Relaxed structures from a DFT study of these cases:
- a 2-atom Ru cluster on monolayer 1T-SnS2
- a single Ru adatom on monolayer 1T-SnS2
- a 3-atom Ru cluster on monolayer 1T-SnS2
- a 4-atom Ru cluster on monolayer 1T-SnS2
- a 5-atom Ru cluster on monolayer 1T-SnS2
- a 6-atom Ru cluster on monolayer 1T-SnS2

They can include metastable forms and reference structures, such as a clean host or a free molecule. Learned potentials proposed many of the starting structures, and made any amorphous part.

A slab (Ru5S32Sn16, net moment 1.8 μB), relaxed in rev-vdW-DF2:
53
Lattice="14.7316 0 0 7.3658 12.7579 0 0 0 21.5616" pbc="T T F"
S 9.459 11.799 1.463
S 7.406 8.351 1.551
S 20.094 11.799 1.687
S 11.348 8.43 1.766
S 18.203 8.385 1.78
S 14.689 2.292 2.042
S 14.731 8.426 2.043
S 13.019 11.701 1.992
S 3.687 2.185 2.092
S 7.391 2.151 2.137
S 9.164 5.214 2.121
S 5.54 5.313 2.111
S 16.493 5.263 2.114
S 16.607 11.704 2.069
S 11.069 2.17 2.16
S 12.835 5.333 2.265
Sn 9.352 9.54 2.558
Sn 20.19 9.501 2.73
Sn 7.518 12.712 2.874
Sn 11.184 12.753 3.383
Sn 18.347 6.332 3.482
Sn 12.926 9.525 3.512
Sn 16.489 9.527 3.482
Sn 7.388 0.013 3.584
Sn 11.017 0.049 3.568
Sn 5.559 3.196 3.635
Sn 7.436 6.328 3.575
Sn 1.857 3.216 3.656
Sn 9.205 3.201 3.689
Sn 12.867 3.236 3.687
Sn 14.697 6.364 3.675
Sn 11.007 6.41 3.876
S 7.04 10.608 4.579
S 5.59 7.765 4.768
S 1.84 0.796 4.921
S 18.451 10.566 4.945
S 5.499 1.057 5.044
S 16.624 7.433 5.036
S 14.758 10.634 5.024
S 9.158 1.049 5.107
S 3.718 4.291 5.109
Ru 9.1 9.915 5.111
S 11.24 10.722 5.057
S 7.343 4.248 5.161
S 14.744 4.211 5.175
S 13.092 7.561 5.2
S 12.685 1.044 5.342
S 11.064 4.068 5.259
S 8.724 7.718 5.542
Ru 6.815 9.082 6.138
Ru 21.166 12.009 6.177
Ru 8.695 11.994 6.45
Ru 19.559 10.431 6.861

A slab (Ru5S32Sn16, net moment 1.9 μB), relaxed in PBEsol:
53
Lattice="14.5828 0 0 7.2914 12.629 0 0 0 21.3437" pbc="T T F"
S 3.638 2.02 1.597
S 5.59 5.292 1.621
S 16.21 5.427 1.586
S 18.237 8.63 1.821
S 7.492 1.984 1.864
S 14.369 2.081 1.889
S 9.096 5.276 2.047
S 7.242 8.425 2.006
S 14.518 8.461 2.037
S 9.096 11.478 2.009
S 12.786 11.555 2.012
S 10.966 2.112 2.079
S 12.689 5.281 2.059
S 10.889 8.424 2.063
S 16.471 11.549 2.072
S 20.125 11.767 2.08
Sn 16.343 3.202 2.711
Sn 18.23 6.347 2.714
Sn 5.562 3.082 2.873
Sn 20.069 9.663 3.322
Sn 10.878 12.568 3.379
Sn 9.199 3.151 3.523
Sn 10.908 6.338 3.55
Sn 7.304 6.367 3.507
Sn 14.481 6.371 3.512
Sn 12.706 9.486 3.546
Sn 16.375 9.453 3.542
Sn 14.637 12.557 3.497
Sn 10.958 0.03 3.603
Sn 12.762 3.18 3.594
Sn 9.097 9.475 3.56
Sn 0.059 0.049 3.794
S 5.383 1.173 4.758
S 4.078 3.943 4.832
S 7.129 4.152 4.787
S 9.083 1.031 5.017
S 10.902 4.254 5.047
S 9.12 7.38 5.025
S 12.695 7.426 5.033
S 18.301 10.444 4.967
S 14.555 10.527 5.026
S 10.903 10.55 5.016
S 12.609 1.139 5.142
S 14.486 4.322 5.11
S 16.311 7.388 5.068
S 7.165 10.234 5.055
Ru 3.558 6.063 5.228
Ru 1.98 3.389 5.25
S 2.239 1.158 5.399
S 5.619 6.894 5.572
Ru 4.039 2.246 6.305
Ru 5.52 4.766 6.314
Ru 3.333 4.333 7.322

A slab (Ru5S32Sn16, net moment 2 μB), relaxed in rev-vdW-DF2:
53
Lattice="14.7316 0 0 7.3658 12.7579 0 0 0 21.5616" pbc="T T F"
S 16.351 5.424 1.436
S 5.627 5.34 1.505
S 3.702 1.966 1.596
S 7.623 1.955 1.874
S 14.543 1.993 1.95
S 9.263 5.314 1.994
S 18.448 8.755 1.955
S 11.129 2.082 2.148
S 12.812 5.338 2.077
S 7.339 8.625 2.092
S 11.005 8.551 2.107
S 14.665 8.583 2.084
S 9.133 11.661 2.127
S 12.906 11.699 2.091
S 16.631 11.668 2.183
S 20.284 11.699 2.237
Sn 16.543 3.241 2.627
Sn 18.356 6.378 2.608
Sn 5.67 3.116 2.82
Sn 7.376 6.412 3.349
Sn 9.312 3.179 3.535
Sn 11.018 12.735 3.483
Sn 12.9 3.236 3.638
Sn 11.009 6.413 3.577
Sn 14.623 6.443 3.564
Sn 16.537 9.549 3.638
Sn 12.851 9.59 3.617
Sn 14.783 12.702 3.619
Sn 0.016 0.006 3.726
Sn 5.546 9.607 3.705
Sn 9.213 9.569 3.657
Sn 18.447 12.744 3.722
S 4.136 4.002 4.739
S 7.214 4.25 4.74
S 5.452 1.225 4.884
S 9.143 7.422 5.041
S 9.211 1.088 5.114
S 11.004 4.301 5.095
S 12.785 7.489 5.094
S 14.68 10.647 5.136
S 11.032 10.676 5.096
S 1.963 1.117 5.186
S 12.909 1.1 5.17
Ru 2.025 3.392 5.191
S 14.669 4.308 5.166
Ru 18.231 6.097 5.171
S 16.45 7.494 5.175
S 7.405 10.602 5.201
S 18.413 10.588 5.18
S 5.574 7.064 5.267
Ru 5.566 4.877 6.225
Ru 4.178 2.537 6.412
Ru 3.231 4.577 7.262

A slab (Ru6S32Sn16, net moment 2 μB), relaxed in r2SCAN+rVV10:
54
Lattice="14.6212 0 0 7.3106 12.6623 0 0 0 21.4" pbc="T T F"
S 11.002 8.302 1.626
S 12.825 11.594 1.552
S 9.037 11.727 1.563
S 14.751 8.332 1.784
S 16.543 11.632 1.815
S 7.185 8.338 1.865
S 14.595 2.167 2.026
S 3.695 2.307 1.971
S 12.792 5.228 2.009
S 16.514 5.224 2.024
S 18.344 8.401 1.974
S 20.074 11.641 1.957
S 10.921 2.135 2.097
S 7.257 2.256 2.091
S 9.086 5.152 2.164
S 5.587 5.268 2.275
Sn 9.136 9.496 2.662
Sn 3.648 0.034 2.79
Sn 14.594 12.66 2.938
Sn 12.858 9.348 3.033
Sn 16.529 9.476 3.349
Sn 14.539 0.051 3.423
Sn 14.698 6.267 3.405
Sn 10.989 0.009 3.488
Sn 10.932 6.215 3.452
Sn 5.508 9.507 3.45
Sn 12.767 3.163 3.552
Sn 16.428 3.164 3.564
Sn 3.689 6.35 3.554
Sn 9.136 3.132 3.725
Sn 5.479 3.225 3.789
Sn 7.357 6.346 3.847
S 12.724 7.375 4.826
S 16.445 7.4 4.9
S 18.258 10.568 4.908
S 1.693 1.01 5.021
S 12.783 1.062 4.989
S 14.593 4.236 4.988
S 14.529 10.055 5.036
S 11.38 10.351 5.01
S 7.238 10.629 4.966
S 11.007 4.213 5.077
S 3.52 4.344 5.09
S 5.387 7.524 5.075
Ru 9.281 9.709 5.146
S 9.328 1.067 5.239
S 7.34 4.13 5.269
Ru 10.908 12.492 5.286
S 9.515 7.478 5.359
Ru 14.971 12.216 5.372
S 4.812 1.645 5.801
Ru 11.422 8.506 6.304
Ru 12.977 10.896 6.425
Ru 6.179 0.532 6.974

A slab (Ru6S32Sn16, net moment 2 μB), relaxed in r2SCAN+rVV10:
54
Lattice="14.6212 0 0 7.3106 12.6623 0 0 0 21.4" pbc="T T F"
S 16.512 11.99 0.457
S 12.772 11.734 0.766
S 8.913 11.672 1.373
S 3.655 2.329 1.837
S 7.399 2.328 1.929
S 14.699 8.2 1.867
S 10.967 2.324 2.007
S 11.036 8.346 1.98
S 20.101 11.547 1.96
S 14.554 2.167 2.095
S 18.328 8.404 2.145
S 7.222 8.521 2.059
Sn 14.817 12.498 2.128
S 16.494 5.25 2.162
S 5.597 5.322 2.272
S 12.726 5.258 2.257
Sn 11.025 12.563 2.275
S 9.114 5.274 2.392
Sn 17.893 12.55 2.433
Sn 12.956 9.564 2.924
Sn 9.207 9.786 2.888
Sn 16.425 9.338 3.428
Sn 5.511 3.092 3.505
Sn 14.366 0.114 3.62
Sn 1.828 3.071 3.566
Sn 14.632 6.208 3.625
Sn 7.351 6.62 3.62
Sn 9.214 3.049 3.731
Sn 12.771 3.132 3.72
Sn 3.676 6.285 3.677
Sn 10.956 6.319 3.834
Sn 19.931 9.646 3.755
Ru 13.384 11.79 4.199
Ru 16.281 11.746 4.388
Ru 10.836 12.036 4.797
S 1.755 0.882 4.917
S 5.113 1.026 5.016
S 3.66 4.146 5.038
S 16.388 7.431 5.048
S 12.677 1.086 5.054
S 14.702 4.139 5.1
S 5.476 7.408 5.135
S 7.164 10.686 5.139
S 10.985 4.217 5.224
S 7.281 3.402 5.333
S 12.9 7.197 5.26
S 9.113 7.409 5.283
S 18.174 10.523 5.277
S 9.602 1.075 5.39
Ru 9.254 9.724 5.369
Ru 13.36 9.399 5.529
Ru 7.365 0.948 5.569
S 11.342 10.143 5.867
S 14.692 11.288 6.002

A slab (Ru6S32Sn16, net moment 8 μB), relaxed in r2SCAN+rVV10:
54
Lattice="14.6212 0 0 7.3106 12.6623 0 0 0 21.4" pbc="T T F"
S 7.313 2.012 1.495
S 5.393 5.329 1.494
S 9.336 5.396 1.483
S 3.449 1.987 1.669
S 16.398 5.33 1.934
S 12.812 11.538 1.939
S 11.123 1.94 1.995
S 12.868 5.272 2.037
S 11.006 8.505 2.034
S 7.229 8.668 1.978
S 14.673 8.471 2.075
S 18.323 8.571 2.132
S 16.583 11.572 2.134
S 14.515 1.996 2.179
S 8.984 11.573 2.181
S 20.098 11.623 2.362
Sn 9.155 3.187 2.625
Sn 7.33 6.34 2.624
Sn 5.38 3.107 2.72
Sn 16.369 3.169 3.341
Sn 10.929 12.592 3.343
Sn 11.089 6.401 3.408
Sn 18.231 6.396 3.371
Sn 14.661 12.59 3.371
Sn 14.651 6.355 3.533
Sn 12.832 9.511 3.535
Sn 16.441 9.491 3.64
Sn 12.811 3.193 3.673
Sn 9.173 9.494 3.668
Sn 20.098 9.517 3.766
Sn 21.903 12.647 3.848
Sn 18.27 12.656 3.809
S 5.44 1.207 4.675
S 3.758 4.106 4.673
S 6.864 3.969 4.771
S 14.732 4.274 5.013
S 12.859 7.425 4.993
S 16.47 7.369 5.018
S 11.067 10.624 5.014
S 14.622 10.58 5.022
S 2.083 1.2 5.064
Ru 8.971 3.437 5.159
S 11.035 4.441 5.18
Ru 7.452 6.06 5.157
S 9.362 7.324 5.184
S 18.238 10.496 5.221
S 12.783 1.099 5.268
S 8.776 1.176 5.305
S 5.385 7.002 5.315
S 7.318 10.503 5.256
Ru 6.765 2.3 6.215
Ru 4.113 2.374 6.197
Ru 5.365 4.716 6.206
Ru 9.374 5.411 6.675

A slab (Ru6S32Sn16, net moment 7.1 μB), relaxed in r2SCAN+rVV10:
54
Lattice="14.6212 0 0 7.3106 12.6623 0 0 0 21.4" pbc="T T F"
S 7.329 2.014 1.504
S 5.408 5.337 1.503
S 9.343 5.398 1.548
S 3.47 1.998 1.618
S 16.395 5.333 1.915
S 12.812 11.532 1.923
S 11.147 1.972 1.981
S 12.85 5.262 2.033
S 10.984 8.496 2.035
S 7.265 8.67 1.977
S 14.667 8.47 2.073
S 18.323 8.557 2.137
S 16.567 11.582 2.14
S 14.517 1.984 2.153
S 8.976 11.576 2.16
S 20.087 11.613 2.403
Sn 5.385 3.107 2.706
Sn 9.166 3.17 2.661
Sn 7.324 6.354 2.661
Sn 16.379 3.162 3.301
Sn 10.927 12.604 3.307
Sn 11.085 6.398 3.402
Sn 18.222 6.394 3.378
Sn 14.65 12.583 3.381
Sn 14.652 6.351 3.514
Sn 12.825 9.513 3.521
Sn 16.453 9.5 3.637
Sn 12.816 3.175 3.654
Sn 9.158 9.507 3.66
Sn 20.103 9.501 3.819
Sn 21.912 12.652 3.835
Sn 10.951 0.01 3.856
S 5.43 1.199 4.673
S 3.751 4.103 4.666
S 6.847 3.956 4.8
S 14.716 4.263 4.982
S 12.848 7.417 4.972
S 16.451 7.368 5.012
S 11.05 10.615 4.989
S 14.61 10.562 5.018
S 2.104 1.213 5.05
Ru 8.954 3.445 5.189
S 11.047 4.464 5.166
Ru 7.455 6.035 5.188
S 9.393 7.321 5.173
S 18.223 10.495 5.248
S 12.847 1.123 5.273
S 8.709 1.184 5.344
S 5.373 6.954 5.339
S 7.367 10.55 5.268
Ru 6.736 2.276 6.222
Ru 4.085 2.363 6.185
Ru 5.333 4.7 6.213
Ru 9.407 5.429 6.669

A slab (Ru6S32Sn16, net moment 6 μB), relaxed in r2SCAN+rVV10:
54
Lattice="14.6212 0 0 7.3106 12.6623 0 0 0 21.4" pbc="T T F"
S 16.281 5.362 1.41
S 3.704 1.966 1.626
S 5.621 5.308 1.588
S 7.502 1.989 1.902
S 14.427 1.989 1.943
S 18.212 8.683 1.865
S 9.167 5.259 2.02
S 12.705 5.26 2.034
S 14.574 8.53 2.03
S 11.02 2.059 2.135
S 7.335 8.504 2.072
S 10.933 8.471 2.067
S 9.077 11.59 2.091
S 12.812 11.625 2.051
S 16.491 11.611 2.136
S 20.124 11.579 2.268
Sn 16.428 3.198 2.598
Sn 18.243 6.375 2.57
Sn 5.596 3.124 2.948
Sn 7.344 6.387 3.412
Sn 14.53 6.389 3.405
Sn 9.216 3.157 3.505
Sn 10.939 6.366 3.533
Sn 12.755 9.508 3.541
Sn 10.932 12.621 3.454
Sn 14.656 12.618 3.544
Sn 12.771 3.189 3.609
Sn 9.125 9.499 3.592
Sn 16.425 9.51 3.585
Sn 18.298 12.638 3.689
Sn 7.326 12.651 3.701
Sn 5.492 9.471 3.766
S 4.118 3.985 4.845
S 7.226 4.223 4.804
S 5.4 1.143 4.867
S 9.093 1.099 5.034
S 10.911 4.263 5.034
S 9.141 7.38 5.009
S 12.748 7.406 4.987
S 10.966 10.561 5.008
S 14.555 10.582 5.037
S 1.942 1.057 5.109
S 12.8 1.104 5.126
Ru 2.009 3.355 5.117
S 14.57 4.363 5.105
Ru 3.536 6.103 5.08
S 16.277 7.381 5.118
S 7.408 10.566 5.168
S 18.168 10.571 5.163
S 5.599 7.05 5.262
Ru 5.522 4.869 6.283
Ru 4.106 2.444 6.401
Ru 16.274 5.35 6.667
Ru 3.544 4.433 7.712

A slab (Ru6S32Sn16, net moment 2 μB), relaxed in r2SCAN+rVV10:
54
Lattice="14.6212 0 0 7.3106 12.6623 0 0 0 21.4" pbc="T T F"
S 16.485 11.965 0.489
S 12.736 11.627 0.832
S 8.872 11.694 1.44
S 3.663 2.311 1.833
S 7.386 2.321 1.923
S 14.704 8.227 1.852
S 20.091 11.532 1.945
S 10.957 2.316 1.992
S 11.03 8.352 1.974
S 14.565 2.18 2.064
S 16.496 5.256 2.141
S 18.328 8.41 2.147
S 7.206 8.51 2.072
S 12.72 5.264 2.234
Sn 14.816 12.503 2.175
S 5.593 5.32 2.268
Sn 11.013 12.565 2.329
S 9.113 5.276 2.384
Sn 17.896 12.546 2.449
Sn 12.958 9.604 2.889
Sn 9.194 9.757 2.903
Sn 16.428 9.345 3.434
Sn 5.514 3.098 3.507
Sn 14.4 0.104 3.564
Sn 1.826 3.085 3.558
Sn 14.632 6.219 3.602
Sn 7.35 6.601 3.638
Sn 9.224 3.049 3.73
Sn 12.779 3.129 3.695
Sn 3.673 6.291 3.67
Sn 10.964 6.318 3.824
Sn 19.942 9.645 3.763
Ru 13.374 11.808 4.235
Ru 16.285 11.748 4.41
Ru 10.837 12.061 4.846
S 1.746 0.901 4.917
S 5.118 1.049 5.047
S 12.687 1.071 4.998
S 3.654 4.153 5.03
S 16.392 7.426 5.04
S 14.695 4.154 5.081
S 5.473 7.405 5.142
S 7.175 10.697 5.139
S 10.998 4.216 5.211
S 12.909 7.206 5.236
S 7.294 3.417 5.328
S 9.132 7.405 5.289
S 18.185 10.527 5.288
S 9.616 1.08 5.403
Ru 9.264 9.716 5.377
Ru 13.371 9.41 5.519
Ru 7.379 0.961 5.577
S 11.35 10.144 5.876
S 14.696 11.286 6.025

A slab (Ru6S32Sn16, net moment 0.2 μB), relaxed in PBEsol:
54
Lattice="14.5828 0 0 7.2914 12.629 0 0 0 21.3437" pbc="T T F"
S 7.297 2.006 1.435
S 5.386 5.317 1.432
S 9.275 5.353 1.398
S 3.454 1.994 1.595
S 11.107 1.939 1.87
S 16.42 5.306 1.927
S 7.242 8.649 1.87
S 12.809 11.569 1.93
S 12.893 5.268 1.956
S 11.006 8.535 1.959
S 14.504 2.003 2.111
S 14.645 8.456 2.062
S 18.271 8.531 2.079
S 8.99 11.563 2.109
S 16.524 11.559 2.081
S 20.105 11.598 2.272
Sn 9.138 3.166 2.593
Sn 7.312 6.33 2.589
Sn 5.407 3.123 2.723
Sn 16.366 3.168 3.248
Sn 10.928 12.591 3.25
Sn 11.052 6.381 3.256
Sn 18.246 6.375 3.345
Sn 14.646 12.616 3.352
Sn 14.606 6.345 3.535
Sn 12.799 9.478 3.536
Sn 12.793 3.171 3.614
Sn 9.143 9.499 3.611
Sn 16.419 9.478 3.625
Sn 10.985 0.003 3.679
Sn 5.498 9.497 3.693
Sn 21.866 12.624 3.83
S 6.791 3.922 4.944
S 2.209 1.278 5.002
S 14.747 4.237 4.977
S 16.421 7.346 5.003
S 12.774 7.375 4.97
S 14.575 10.546 5.006
S 11.041 10.651 4.978
Ru 8.951 3.387 5.112
S 10.89 4.502 5.147
Ru 7.406 6.061 5.109
S 9.339 7.186 5.142
S 12.717 1.056 5.231
S 7.285 10.488 5.233
S 18.212 10.521 5.154
S 5.279 0.948 5.413
S 8.611 1.232 5.382
S 3.462 4.101 5.411
S 5.367 6.84 5.373
Ru 3.776 2.183 6.332
Ru 6.745 2.227 6.295
Ru 5.302 4.731 6.298
Ru 9.613 5.557 6.553

A slab (Ru6S32Sn16), relaxed in rev-vdW-DF2:
54
Lattice="14.7316 0 0 7.3658 12.7579 0 0 0 21.5616" pbc="T T F"
S 5.641 5.477 1.042
S 7.531 1.976 1.287
S 9.423 5.562 1.36
S 11.321 2.188 1.676
S 7.218 8.777 1.683
S 16.571 11.491 1.945
S 3.661 2.078 1.952
S 14.928 2.056 2.023
S 12.998 5.331 2.003
S 11.246 8.546 1.991
S 18.463 8.52 2.047
S 16.628 5.348 2.071
S 14.775 8.478 2.114
S 12.883 11.683 2.082
S 20.24 11.973 2.135
Sn 5.696 3.343 2.161
S 9.176 11.732 2.185
Sn 9.305 3.302 2.483
Sn 7.389 6.49 2.532
Sn 13.077 3.139 3.274
Sn 20.223 9.813 3.33
Sn 11.125 6.442 3.376
Sn 14.877 12.613 3.41
Sn 16.565 3.285 3.51
Sn 3.805 6.383 3.571
Sn 14.776 6.42 3.621
Sn 9.201 9.53 3.601
Sn 12.932 9.52 3.643
Sn 16.619 9.523 3.594
Sn 11.072 12.602 3.568
Sn 10.922 0.107 3.736
Sn 14.698 0.01 3.798
S 6.589 3.977 4.584
Ru 8.779 3.476 4.99
S 14.613 4.269 4.995
S 12.942 1.378 5.109
Ru 7.257 6.06 5.135
S 12.9 7.406 5.086
S 16.61 7.409 5.092
S 18.497 10.425 5.071
S 7.152 10.572 5.122
S 11.135 10.598 5.147
S 14.767 10.574 5.079
S 2.135 1.226 5.172
S 10.805 4.418 5.267
S 9.273 7.2 5.278
S 8.461 1.383 5.556
S 5.153 0.774 5.717
S 3.134 4.114 5.796
Ru 6.526 2.396 6.171
Ru 5.199 4.691 6.199
Ru 3.691 2.141 6.565
Ru 9.472 5.492 6.597
S 5.918 6.731 6.75

A slab (Ru6S32Sn16, net moment 2.7 μB), relaxed in PBEsol:
54
Lattice="14.5828 0 0 7.2914 12.629 0 0 0 21.3437" pbc="T T F"
S 16.225 5.363 1.386
S 3.654 1.981 1.537
S 5.578 5.315 1.535
S 14.4 1.912 1.927
S 7.55 1.959 1.859
S 12.625 5.242 1.95
S 18.293 8.674 1.927
S 9.136 5.23 1.989
S 10.873 8.456 2.038
S 14.537 8.548 1.951
S 12.796 11.575 1.989
S 7.24 8.521 2.119
S 8.999 11.57 2.12
S 11.002 2.034 2.168
S 16.5 11.559 2.164
S 20.094 11.548 2.314
Sn 16.356 3.179 2.597
Sn 18.183 6.346 2.595
Sn 5.585 3.091 2.823
Sn 14.443 6.395 3.224
Sn 7.319 6.336 3.369
Sn 10.93 12.594 3.371
Sn 9.194 3.127 3.541
Sn 10.894 6.338 3.503
Sn 12.717 9.498 3.502
Sn 14.648 12.578 3.538
Sn 12.744 3.171 3.633
Sn 9.113 9.472 3.617
Sn 16.384 9.485 3.63
Sn 18.276 12.603 3.748
Sn 5.477 9.455 3.786
Sn 7.307 12.627 3.785
S 5.407 1.206 4.746
S 4.054 3.978 4.76
S 7.126 4.185 4.75
S 12.718 7.392 4.923
S 9.082 7.34 5
S 10.944 10.565 4.999
S 9.106 1.057 5.087
Ru 16.505 3.43 5.119
S 10.858 4.284 5.058
S 14.537 4.538 5.118
Ru 18.036 6.095 5.116
S 16.099 7.255 5.112
S 14.48 10.557 5.054
S 12.774 1.072 5.223
S 2.201 1.193 5.217
S 5.533 6.963 5.214
S 7.357 10.488 5.212
S 18.211 10.501 5.22
Ru 4.062 2.33 6.229
Ru 5.482 4.799 6.232
Ru 15.892 5.567 6.586
Ru 3.299 4.405 7.333

A slab (Ru6S32Sn16, net moment 3.9 μB), relaxed in rev-vdW-DF2:
54
Lattice="14.7316 0 0 7.3658 12.7579 0 0 0 21.5616" pbc="T T F"
S 16.454 5.523 1.461
S 3.74 1.998 1.555
S 5.666 5.375 1.689
S 18.577 8.749 1.695
S 14.517 2.07 1.846
S 7.558 1.971 1.942
S 14.561 8.533 2.023
S 9.167 11.658 2.037
S 12.943 11.69 2.047
S 20.311 11.881 2.036
S 11.046 2.104 2.1
S 9.18 5.327 2.113
S 12.778 5.327 2.067
S 7.362 8.519 2.094
S 10.998 8.524 2.108
S 16.634 11.648 2.167
Sn 16.55 3.259 2.502
Sn 18.416 6.52 2.696
Sn 5.616 3.139 2.956
Sn 20.268 9.774 3.326
Sn 11.038 12.705 3.402
Sn 14.611 6.465 3.477
Sn 9.268 3.168 3.563
Sn 12.826 3.218 3.569
Sn 7.37 6.416 3.609
Sn 11.001 6.414 3.616
Sn 9.211 9.571 3.622
Sn 12.86 9.575 3.609
Sn 14.796 12.666 3.581
Sn 0.047 0.041 3.655
Sn 16.572 9.499 3.709
Sn 18.431 12.751 3.654
S 5.381 1.202 4.906
S 4.071 4.028 4.869
S 7.222 4.154 4.913
S 7.306 10.534 5.038
S 9.191 1.058 5.094
S 12.882 1.129 5.1
Ru 1.964 3.341 5.054
S 10.983 4.275 5.101
S 14.643 4.35 5.147
S 9.222 7.462 5.123
S 12.81 7.47 5.093
S 18.671 10.643 5.099
S 11.029 10.672 5.051
S 2.072 1.082 5.191
Ru 3.586 6.176 5.234
S 14.585 10.722 5.157
S 5.673 6.963 5.636
S 16.32 7.128 5.577
Ru 3.952 2.372 6.387
Ru 5.52 4.771 6.375
Ru 16.29 5.164 6.726
Ru 3.54 4.366 7.771
